Relaxed structures from a DFT study of SiCl2CH2CHCH2 adsorbed on Si-terminated PtSi(011) (axes b < a < c)

They can include metastable forms and reference structures, such as a clean host or a free molecule. Learned potentials proposed many of the starting structures, and made any amorphous part.

A slab (C3Cl2H5Pt48Si49), relaxed in rev-vdW-DF2 with the first 48 atoms held:
107
Lattice="13.2958 0 0 -5.9615 11.8844 0 0 0 25" pbc="T T F"
Si 6.135 1.099 6
Si 12.101 1.52 6
Si 1.321 4.07 6
Si 7.286 4.491 6
Si -3.494 7.041 6
Si 2.472 7.462 6
Si 4.988 10.012 6
Si -2.342 10.433 6
Pt 3.877 0.831 6.859
Pt 8.06 2.352 6.859
Pt -0.938 3.802 6.859
Pt 3.245 5.323 6.859
Pt 7.544 6.773 6.859
Pt -1.569 8.294 6.859
Pt 2.729 9.744 6.859
Pt 6.912 11.265 6.859
Pt 10.164 0.376 7.21
Pt 1.167 1.826 7.21
Pt 5.35 3.347 7.21
Pt 9.648 4.797 7.21
Pt 0.535 6.318 7.21
Pt 4.834 7.768 7.21
Pt -4.279 9.289 7.21
Pt 0.019 10.739 7.21
Si 7.906 0.108 8.069
Si 10.422 2.658 8.069
Si 3.091 3.079 8.069
Si 5.607 5.629 8.069
Si -1.723 6.051 8.069
Si 0.793 8.601 8.069
Si 6.758 9.022 8.069
Si -4.021 11.572 8.069
Si 4.608 0.151 9.099
Si 7.124 2.701 9.099
Si -0.206 3.122 9.099
Si 2.31 5.672 9.099
Si 8.275 6.093 9.099
Si -2.505 8.643 9.099
Si 3.461 9.065 9.099
Si 5.977 11.615 9.099
Pt 0.567 0.984 9.958
Pt 4.866 2.433 9.958
Pt 9.049 3.955 9.958
Pt 0.051 5.405 9.958
Pt 4.234 6.926 9.958
Pt 8.533 8.376 9.958
Pt -0.58 9.897 9.958
Pt 3.719 11.347 9.958
Pt 5.812 9.421 10.23
Pt 6.952 0.484 10.288
Pt 11.177 1.962 10.255
Pt 2.147 3.445 10.282
Pt 6.351 4.916 10.262
Pt -2.671 6.411 10.257
Pt 1.541 7.895 10.255
Pt -3.284 10.873 10.293
Si 6.559 7.234 10.978
Si 2.853 1.294 11.124
Si 8.938 1.665 11.115
Si -1.954 4.265 11.113
Si -0.688 7.576 11.13
Si 1.669 10.206 11.077
Si 4.134 4.587 11.177
Si 7.787 10.565 11.221
Si 4.403 10.531 12.212
Si -0.393 1.2 12.293
Si 5.54 1.648 12.31
Si 8.065 4.135 12.273
Si 0.758 4.596 12.306
Si 3.2 7.105 12.302
Si 9.208 7.575 12.288
Si -1.605 10.115 12.311
Pt 5.202 8.332 12.788
Pt 10.559 0.948 12.989
Pt 10.043 5.378 13.019
Pt 7.262 6.309 13.032
Pt 1.582 2.425 13.056
Pt 5.719 3.929 13.132
Pt 0.901 6.896 13.059
Pt 2.401 9.304 13.134
Pt 0.393 11.327 13.094
Pt 3.597 0.389 13.201
Pt 7.865 1.905 13.245
Pt -1.222 3.363 13.184
Pt -1.797 7.83 13.214
Pt -3.969 9.832 13.166
Pt 3.079 4.894 13.317
Pt 6.638 10.81 13.472
Si 2.696 11.595 13.957
Si 7.296 8.513 14.124
Si 1.364 0.204 14.187
Si 3.85 2.692 14.224
Si 9.812 3.148 14.182
Si -1.007 5.653 14.171
Si 5.108 6.227 14.164
Si 0.133 9.063 14.188
Si 5.878 10.854 15.706
C 5.363 7.144 15.858
C 6.644 8.052 15.917
H 4.463 7.766 16.001
Cl 3.613 10.884 16.055
H 7.45 7.462 16.384
H 5.39 6.418 16.687
C 6.433 9.345 16.732
Cl 12.262 0.64 16.882
H 7.406 9.691 17.127
H 5.78 9.189 17.607

A slab (C3Cl2H5Pt48Si49), relaxed in rev-vdW-DF2 with the first 48 atoms held:
107
Lattice="13.2958 0 0 -5.9615 11.8844 0 0 0 25" pbc="T T F"
Si 6.135 1.099 6
Si 12.101 1.52 6
Si 1.321 4.07 6
Si 7.286 4.491 6
Si -3.494 7.041 6
Si 2.472 7.462 6
Si 4.988 10.012 6
Si -2.342 10.433 6
Pt 3.877 0.831 6.859
Pt 8.06 2.352 6.859
Pt -0.938 3.802 6.859
Pt 3.245 5.323 6.859
Pt 7.544 6.773 6.859
Pt -1.569 8.294 6.859
Pt 2.729 9.744 6.859
Pt 6.912 11.265 6.859
Pt 10.164 0.376 7.21
Pt 1.167 1.826 7.21
Pt 5.35 3.347 7.21
Pt 9.648 4.797 7.21
Pt 0.535 6.318 7.21
Pt 4.834 7.768 7.21
Pt -4.279 9.289 7.21
Pt 0.019 10.739 7.21
Si 7.906 0.108 8.069
Si 10.422 2.658 8.069
Si 3.091 3.079 8.069
Si 5.607 5.629 8.069
Si -1.723 6.051 8.069
Si 0.793 8.601 8.069
Si 6.758 9.022 8.069
Si -4.021 11.572 8.069
Si 4.608 0.151 9.099
Si 7.124 2.701 9.099
Si -0.206 3.122 9.099
Si 2.31 5.672 9.099
Si 8.275 6.093 9.099
Si -2.505 8.643 9.099
Si 3.461 9.065 9.099
Si 5.977 11.615 9.099
Pt 0.567 0.984 9.958
Pt 4.866 2.433 9.958
Pt 9.049 3.955 9.958
Pt 0.051 5.405 9.958
Pt 4.234 6.926 9.958
Pt 8.533 8.376 9.958
Pt -0.58 9.897 9.958
Pt 3.719 11.347 9.958
Pt 5.795 9.418 10.215
Pt 6.956 0.475 10.267
Pt 11.174 1.964 10.25
Pt 2.14 3.445 10.283
Pt 6.349 4.915 10.261
Pt -2.669 6.412 10.261
Pt 1.543 7.903 10.261
Pt -3.288 10.872 10.309
Si 6.547 7.24 10.969
Si 2.87 1.297 11.117
Si 8.943 1.639 11.123
Si -1.957 4.264 11.116
Si -0.683 7.575 11.134
Si 1.68 10.209 11.119
Si 4.126 4.598 11.172
Si 7.759 10.568 11.17
Si -0.44 1.222 12.281
Si 5.517 1.67 12.3
Si 8.066 4.121 12.27
Si 0.752 4.609 12.303
Si 3.197 7.133 12.32
Si 9.22 7.562 12.271
Si -1.629 10.124 12.291
Si 4.348 10.554 12.263
Pt 5.21 8.355 12.793
Pt 10.541 0.96 12.995
Pt 10.04 5.371 13.022
Pt 7.265 6.295 13
Pt 0.358 11.348 13.024
Pt 1.553 2.417 13.069
Pt 5.71 3.942 13.136
Pt 0.896 6.907 13.073
Pt 3.587 0.422 13.231
Pt 7.835 1.884 13.22
Pt -1.224 3.382 13.201
Pt -1.794 7.839 13.219
Pt 2.403 9.319 13.194
Pt -3.962 9.818 13.151
Pt 3.069 4.903 13.316
Pt 6.671 10.808 13.431
Si 1.345 0.173 14.071
Si 7.338 8.493 14.066
Si 2.623 11.602 14.132
Si 3.842 2.713 14.214
Si 9.794 3.122 14.178
Si -1.01 5.666 14.171
Si 5.121 6.24 14.157
Si 0.132 9.102 14.182
C 5.441 7.167 15.844
Si 6.319 10.856 15.763
C 6.774 8.001 15.869
H 4.578 7.841 15.98
Cl 0.857 0.295 16.321
H 7.573 7.343 16.252
H 5.439 6.459 16.69
Cl 10.87 0.056 16.833
C 6.69 9.263 16.759
H 7.659 9.433 17.257
H 5.935 9.162 17.555

A slab (C3Cl2H5Pt48Si49), relaxed in rev-vdW-DF2 with the first 48 atoms held:
107
Lattice="13.2958 0 0 -5.9615 11.8844 0 0 0 25" pbc="T T F"
Si 6.135 1.099 6
Si 12.101 1.52 6
Si 1.321 4.07 6
Si 7.286 4.491 6
Si -3.494 7.041 6
Si 2.472 7.462 6
Si 4.988 10.012 6
Si -2.342 10.433 6
Pt 3.877 0.831 6.859
Pt 8.06 2.352 6.859
Pt -0.938 3.802 6.859
Pt 3.245 5.323 6.859
Pt 7.544 6.773 6.859
Pt -1.569 8.294 6.859
Pt 2.729 9.744 6.859
Pt 6.912 11.265 6.859
Pt 10.164 0.376 7.21
Pt 1.167 1.826 7.21
Pt 5.35 3.347 7.21
Pt 9.648 4.797 7.21
Pt 0.535 6.318 7.21
Pt 4.834 7.768 7.21
Pt -4.279 9.289 7.21
Pt 0.019 10.739 7.21
Si 7.906 0.108 8.069
Si 10.422 2.658 8.069
Si 3.091 3.079 8.069
Si 5.607 5.629 8.069
Si -1.723 6.051 8.069
Si 0.793 8.601 8.069
Si 6.758 9.022 8.069
Si -4.021 11.572 8.069
Si 4.608 0.151 9.099
Si 7.124 2.701 9.099
Si -0.206 3.122 9.099
Si 2.31 5.672 9.099
Si 8.275 6.093 9.099
Si -2.505 8.643 9.099
Si 3.461 9.065 9.099
Si 5.977 11.615 9.099
Pt 0.567 0.984 9.958
Pt 4.866 2.433 9.958
Pt 9.049 3.955 9.958
Pt 0.051 5.405 9.958
Pt 4.234 6.926 9.958
Pt 8.533 8.376 9.958
Pt -0.58 9.897 9.958
Pt 3.719 11.347 9.958
Pt 6.393 4.943 10.202
Pt 6.948 0.466 10.264
Pt 11.179 1.966 10.263
Pt 2.13 3.419 10.276
Pt -2.675 6.407 10.259
Pt 1.537 7.911 10.258
Pt 5.777 9.398 10.284
Pt -3.273 10.883 10.302
Si 4.117 4.63 10.989
Si 6.516 7.256 11.041
Si 8.956 1.618 11.116
Si -1.969 4.263 11.124
Si -0.703 7.592 11.119
Si 1.694 10.21 11.125
Si 7.789 10.556 11.146
Si 2.837 1.291 11.202
Si -0.383 1.196 12.322
Si 5.533 1.594 12.324
Si 8.101 4.132 12.257
Si 0.667 4.577 12.269
Si 3.194 7.153 12.273
Si 9.197 7.589 12.295
Si -1.622 10.177 12.321
Si 4.421 10.508 12.297
Pt 5.732 3.923 12.798
Pt 10.579 0.933 13.038
Pt 2.965 4.852 13.032
Pt 10.027 5.391 13.039
Pt 0.869 6.914 13.017
Pt 7.242 6.311 13.055
Pt 5.18 8.273 13.096
Pt -3.917 9.863 13.149
Pt 0.399 11.314 13.071
Pt 7.863 1.851 13.197
Pt 1.562 2.394 13.174
Pt -1.239 3.368 13.209
Pt -1.812 7.853 13.21
Pt 2.439 9.327 13.2
Pt 3.618 0.494 13.349
Pt 6.709 10.767 13.265
Si 4.95 5.932 14.012
Si 1.298 0.158 14.182
Si 3.936 2.997 14.248
Si 9.787 3.103 14.175
Si -1.028 5.679 14.157
Si 7.414 8.552 14.163
Si 0.144 9.062 14.155
Si 2.71 11.605 14.177
C 4.99 5.33 15.835
C 4.62 3.792 15.93
H 7.149 4.986 15.895
H 5.519 3.215 16.201
Si 7.173 7.417 16.261
C 6.408 5.652 16.376
H 4.239 5.904 16.404
H 3.875 3.635 16.726
Cl 9.024 7.217 17.178
Cl 5.961 8.652 17.418
H 6.459 5.446 17.463

A slab (C3Cl2H5Pt48Si49), relaxed in rev-vdW-DF2 with the first 48 atoms held:
107
Lattice="13.2958 0 0 -5.9615 11.8844 0 0 0 25" pbc="T T F"
Si 6.135 1.099 6
Si 12.101 1.52 6
Si 1.321 4.07 6
Si 7.286 4.491 6
Si -3.494 7.041 6
Si 2.472 7.462 6
Si 4.988 10.012 6
Si -2.342 10.433 6
Pt 3.877 0.831 6.859
Pt 8.06 2.352 6.859
Pt -0.938 3.802 6.859
Pt 3.245 5.323 6.859
Pt 7.544 6.773 6.859
Pt -1.569 8.294 6.859
Pt 2.729 9.744 6.859
Pt 6.912 11.265 6.859
Pt 10.164 0.376 7.21
Pt 1.167 1.826 7.21
Pt 5.35 3.347 7.21
Pt 9.648 4.797 7.21
Pt 0.535 6.318 7.21
Pt 4.834 7.768 7.21
Pt -4.279 9.289 7.21
Pt 0.019 10.739 7.21
Si 7.906 0.108 8.069
Si 10.422 2.658 8.069
Si 3.091 3.079 8.069
Si 5.607 5.629 8.069
Si -1.723 6.051 8.069
Si 0.793 8.601 8.069
Si 6.758 9.022 8.069
Si -4.021 11.572 8.069
Si 4.608 0.151 9.099
Si 7.124 2.701 9.099
Si -0.206 3.122 9.099
Si 2.31 5.672 9.099
Si 8.275 6.093 9.099
Si -2.505 8.643 9.099
Si 3.461 9.065 9.099
Si 5.977 11.615 9.099
Pt 0.567 0.984 9.958
Pt 4.866 2.433 9.958
Pt 9.049 3.955 9.958
Pt 0.051 5.405 9.958
Pt 4.234 6.926 9.958
Pt 8.533 8.376 9.958
Pt -0.58 9.897 9.958
Pt 3.719 11.347 9.958
Pt 6.945 0.51 10.209
Pt 5.806 9.381 10.247
Pt 11.168 1.959 10.299
Pt 2.146 3.427 10.267
Pt 6.36 4.936 10.264
Pt -2.674 6.417 10.273
Pt 1.536 7.896 10.261
Pt -3.278 10.873 10.269
Si 1.726 10.222 10.987
Si 8.943 1.638 11.143
Si -1.984 4.274 11.136
Si 4.12 4.615 11.103
Si 6.515 7.242 11.115
Si 7.776 10.564 11.126
Si 2.857 1.278 11.184
Si -0.693 7.573 11.153
Si -0.534 1.237 12.298
Si 5.495 1.657 12.266
Si 8.046 4.194 12.297
Si 0.659 4.63 12.295
Si 3.236 7.127 12.256
Si 9.206 7.596 12.301
Si -1.655 10.142 12.302
Si 4.367 10.566 12.311
Pt 0.37 11.334 12.791
Pt 1.493 2.436 13.018
Pt 5.693 3.958 13.034
Pt 5.211 8.364 13.009
Pt 2.437 9.289 13.019
Pt -3.944 9.91 13.049
Pt 10.016 5.426 13.058
Pt 0.87 6.915 13.112
Pt 10.441 0.916 13.207
Pt 7.814 1.9 13.21
Pt -1.295 3.387 13.23
Pt 2.978 4.904 13.179
Pt 7.233 6.357 13.193
Pt 6.655 10.829 13.217
Pt -1.775 7.889 13.274
Pt 3.588 0.442 13.472
Si 3.771 2.808 14.078
Si 0.259 9.189 14.083
Si 1.209 0.222 14.156
Si 9.719 3.157 14.19
Si -1.018 5.693 14.181
Si 4.958 6.138 14.204
Si 7.446 8.649 14.158
Si 2.384 11.518 14.167
Si 4.299 0.082 15.734
C 0.555 9.907 15.857
C 1.8 10.87 15.909
Cl 5.461 1.743 16.412
H 2.65 10.345 16.372
H 0.82 9.015 16.455
H -1.511 9.663 16.465
C -0.75 10.466 16.454
H 1.573 11.748 16.534
Cl 2.625 0.176 17.032
H -0.596 10.752 17.512

A slab (C3Cl2H5Pt48Si49), relaxed in rev-vdW-DF2 with the first 48 atoms held:
107
Lattice="13.2958 0 0 -5.9615 11.8844 0 0 0 25" pbc="T T F"
Si 6.135 1.099 6
Si 12.101 1.52 6
Si 1.321 4.07 6
Si 7.286 4.491 6
Si -3.494 7.041 6
Si 2.472 7.462 6
Si 4.988 10.012 6
Si -2.342 10.433 6
Pt 3.877 0.831 6.859
Pt 8.06 2.352 6.859
Pt -0.938 3.802 6.859
Pt 3.245 5.323 6.859
Pt 7.544 6.773 6.859
Pt -1.569 8.294 6.859
Pt 2.729 9.744 6.859
Pt 6.912 11.265 6.859
Pt 10.164 0.376 7.21
Pt 1.167 1.826 7.21
Pt 5.35 3.347 7.21
Pt 9.648 4.797 7.21
Pt 0.535 6.318 7.21
Pt 4.834 7.768 7.21
Pt -4.279 9.289 7.21
Pt 0.019 10.739 7.21
Si 7.906 0.108 8.069
Si 10.422 2.658 8.069
Si 3.091 3.079 8.069
Si 5.607 5.629 8.069
Si -1.723 6.051 8.069
Si 0.793 8.601 8.069
Si 6.758 9.022 8.069
Si -4.021 11.572 8.069
Si 4.608 0.151 9.099
Si 7.124 2.701 9.099
Si -0.206 3.122 9.099
Si 2.31 5.672 9.099
Si 8.275 6.093 9.099
Si -2.505 8.643 9.099
Si 3.461 9.065 9.099
Si 5.977 11.615 9.099
Pt 0.567 0.984 9.958
Pt 4.866 2.433 9.958
Pt 9.049 3.955 9.958
Pt 0.051 5.405 9.958
Pt 4.234 6.926 9.958
Pt 8.533 8.376 9.958
Pt -0.58 9.897 9.958
Pt 3.719 11.347 9.958
Pt 1.563 7.931 10.225
Pt -3.267 10.886 10.244
Pt 6.946 0.462 10.297
Pt 11.178 1.969 10.27
Pt 2.135 3.436 10.259
Pt 6.363 4.932 10.255
Pt -2.673 6.38 10.266
Pt 5.798 9.386 10.28
Si 2.851 1.297 11.12
Si 8.954 1.626 11.136
Si 4.139 4.594 11.118
Si 6.499 7.231 11.087
Si -0.734 7.633 11.085
Si 1.689 10.217 11.144
Si 7.772 10.594 11.092
Si -1.947 4.246 11.168
Si 9.209 7.508 12.212
Si -0.421 1.254 12.309
Si 5.581 1.564 12.323
Si 8.092 4.139 12.293
Si 0.752 4.561 12.295
Si 3.285 7.138 12.274
Si -1.548 10.124 12.302
Si 4.401 10.563 12.287
Pt 0.916 6.9 12.801
Pt -3.934 9.879 12.925
Pt 5.767 3.9 13.017
Pt 10.584 0.994 13.066
Pt 1.57 2.409 13.072
Pt 10.049 5.354 13.087
Pt 5.223 8.355 13.091
Pt 3.584 0.4 13.191
Pt 7.863 1.844 13.232
Pt 3.06 4.834 13.202
Pt 7.245 6.32 13.154
Pt 2.467 9.324 13.196
Pt 6.698 10.837 13.218
Pt 0.392 11.237 13.199
Pt -1.18 3.465 13.327
Pt -1.87 7.9 13.327
Si 7.503 8.64 13.933
Si 1.31 0.163 14.182
Si 3.872 2.688 14.174
Si 9.798 3.118 14.184
Si -0.831 5.842 14.173
Si 4.982 6.059 14.173
Si 2.723 11.589 14.19
Si 0.297 8.769 14.259
Si -2.612 8.208 15.554
C -0.496 6.523 15.997
H 1.468 7.526 16.002
C 0.402 7.801 15.963
Cl 8.502 8.073 16.069
Cl -2.23 10.047 16.475
H 0.015 5.736 16.579
H -2.543 5.973 16.598
C -1.866 6.845 16.631
H 0.192 8.431 16.842
H -1.761 7.159 17.683
